Relaxed surfaces of Ru4AlGe3 (P4/mmm)

Miller indices refer to the conventional cell with roughly a = 3.0 Å, c = 12.1 Å. A slab's termination, or an adsorbate's site, needn't be the most stable one. Unless it was free, the lattice is the bulk crystal's, which may come from another functional.

A (001) slab (2 Al, 6 Ge and 8 Ru atoms), relaxed in r2SCAN:
16
Lattice="4.2437 0 0 0 4.2437 0 0 0 26.4021" pbc="T T F"
Ge 2.122 0 7.535
Ru 0 0 8.799
Ru 2.122 2.122 8.799
Ge 0 2.122 10.104
Ge 2.122 0 10.341
Ru 0 0 11.684
Ru 2.122 2.122 11.684
Al 2.122 0 13.239
Al 0 2.122 13.163
Ru 0 0 14.718
Ru 2.122 2.122 14.718
Ge 0 2.122 16.061
Ge 2.122 0 16.298
Ru 0 0 17.603
Ru 2.122 2.122 17.603
Ge 0 2.122 18.868

A (001) slab (1 Al, 3 Ge and 4 Ru atoms), relaxed in r2SCAN with the first 4 atoms held:
8
Lattice="3.0007 0 0 0 3.0007 0 0 0 24.8387" pbc="T T F"
Al 1.5 1.5 10.142
Ru 0 0 11.674
Ge 1.5 1.5 13.073
Ru 0 0 14.637
Ge 1.5 1.5 7.271
Ru 0 0 8.616
Ge 1.5 1.5 16.224
Ru 0 0 17.479

A (110) slab (5 Al, 15 Ge and 20 Ru atoms), relaxed in r2SCAN:
40
Lattice="4.2437 0 0 0 11.9821 0 0 0 22.9074" pbc="T T F"
Ge 2.122 2.933 7.089
Ge 2.122 5.991 7.136
Ge 2.122 9.049 7.089
Al 2.122 0 7.296
Ru 0 1.525 7.28
Ru 0 4.494 7.32
Ru 0 7.488 7.32
Ru 0 10.457 7.28
Al 0 0 9.336
Ge 0 2.954 9.309
Ge 0 5.991 9.321
Ge 0 9.029 9.309
Ru 2.122 1.548 9.367
Ru 2.122 4.489 9.364
Ru 2.122 7.493 9.364
Ru 2.122 10.434 9.367
Al 2.122 0 11.454
Ru 0 1.542 11.454
Ge 2.122 2.952 11.454
Ru 0 4.493 11.454
Ge 2.122 5.991 11.454
Ru 0 7.489 11.454
Ge 2.122 9.03 11.454
Ru 0 10.44 11.454
Ru 2.122 1.548 13.54
Ru 2.122 4.489 13.543
Ru 2.122 7.493 13.543
Ru 2.122 10.434 13.54
Al 0 0 13.571
Ge 0 2.954 13.599
Ge 0 5.991 13.587
Ge 0 9.029 13.599
Al 2.122 0 15.612
Ru 0 1.525 15.627
Ru 0 4.494 15.587
Ru 0 7.488 15.587
Ru 0 10.457 15.627
Ge 2.122 2.933 15.819
Ge 2.122 5.991 15.771
Ge 2.122 9.049 15.819

A (104) slab (5 Al, 15 Ge and 20 Ru atoms), relaxed in r2SCAN:
40
Lattice="3.0007 0 0 0 16.96 0 0 0 22.9903" pbc="T T F"
Ge 1.5 1.078 7.107
Ge 1.5 5.289 7.167
Ge 1.5 9.538 7.234
Ru 0 3.174 7.346
Ru 0 11.593 7.29
Al 1.5 13.738 7.276
Ru 0 15.968 7.324
Ru 0 7.389 7.396
Ge 1.5 15.881 9.305
Ru 0 1.058 9.406
Ge 1.5 3.17 9.368
Ru 0 5.267 9.417
Ge 1.5 7.449 9.413
Ru 0 9.518 9.394
Al 1.5 11.637 9.354
Ru 0 13.797 9.417
Ge 1.5 1.047 11.495
Ru 0 3.164 11.518
Ge 1.5 5.317 11.535
Ru 0 7.375 11.465
Al 1.5 9.527 11.495
Ru 0 11.679 11.526
Ge 1.5 13.738 11.455
Ru 0 15.89 11.472
Ru 0 1.036 13.584
Ru 0 5.257 13.573
Al 1.5 7.417 13.636
Ru 0 9.536 13.596
Ge 1.5 11.605 13.578
Ru 0 13.787 13.574
Ge 1.5 15.884 13.622
Ge 1.5 3.173 13.686
Ru 0 11.665 15.594
Ru 0 15.88 15.644
Ru 0 3.087 15.667
Al 1.5 5.316 15.714
Ru 0 7.461 15.7
Ge 1.5 9.516 15.756
Ge 1.5 13.765 15.824
Ge 1.5 1.016 15.883

A (103) slab (10 Al, 30 Ge and 40 Ru atoms), relaxed in r2SCAN:
80
Lattice="3.0007 0 0 0 29.974 0 0 0 26.4154" pbc="T T F"
Al 1.5 28.708 7.283
Ru 0 26.767 7.546
Ru 0 11.87 7.712
Ge 1.5 24.749 7.754
Ge 1.5 9.895 7.898
Ru 0 22.7 8.247
Ge 1.5 5.719 8.336
Ru 0 7.805 8.307
Ge 1.5 20.597 8.303
Ge 1.5 1.612 8.823
Ru 0 3.683 8.817
Ge 1.5 16.43 8.842
Ru 0 18.55 8.774
Ru 0 29.537 9.139
Ru 0 14.395 9.266
Al 1.5 27.207 9.57
Al 1.5 12.245 9.669
Ru 0 25.108 9.924
Ru 0 10.144 10.027
Ge 1.5 23.067 10.227
Ge 1.5 8.115 10.319
Ru 0 20.901 10.543
Ru 0 5.999 10.616
Ge 1.5 3.913 10.829
Ge 1.5 18.839 10.786
Ru 0 1.773 11.084
Ru 0 16.746 11.094
Ge 1.5 14.672 11.27
Ge 1.5 29.673 11.256
Ru 0 27.66 11.627
Ru 0 12.661 11.747
Al 1.5 25.462 11.96
Al 1.5 10.505 12.074
Ru 0 23.287 12.261
Ru 0 8.342 12.381
Ge 1.5 21.256 12.631
Ge 1.5 6.304 12.715
Ru 0 4.16 12.94
Ru 0 19.134 12.911
Ge 1.5 2.086 13.208
Ge 1.5 17.073 13.208
Ru 0 0.012 13.475
Ru 0 15.013 13.504
Ge 1.5 27.842 13.701
Ge 1.5 12.89 13.784
Ru 0 25.804 14.035
Ru 0 10.859 14.154
Al 1.5 23.642 14.341
Al 1.5 8.684 14.456
Ru 0 21.486 14.668
Ru 0 6.486 14.788
Ge 1.5 19.474 15.146
Ge 1.5 4.473 15.159
Ru 0 2.399 15.331
Ru 0 17.4 15.321
Ge 1.5 0.259 15.587
Ge 1.5 15.307 15.63
Ru 0 28.147 15.799
Ru 0 13.245 15.872
Ge 1.5 26.031 16.097
Ge 1.5 11.08 16.189
Ru 0 24.003 16.389
Ru 0 9.038 16.492
Al 1.5 21.902 16.747
Al 1.5 6.939 16.845
Ru 0 19.751 17.15
Ru 0 4.609 17.276
Ru 0 0.49 17.599
Ge 1.5 2.56 17.593
Ru 0 15.596 17.641
Ge 1.5 17.717 17.574
Ge 1.5 13.549 18.112
Ru 0 26.341 18.108
Ge 1.5 28.428 18.079
Ru 0 11.446 18.168
Ge 1.5 24.251 18.518
Ge 1.5 9.397 18.661
Ru 0 22.276 18.704
Ru 0 7.379 18.869
Al 1.5 5.438 19.133
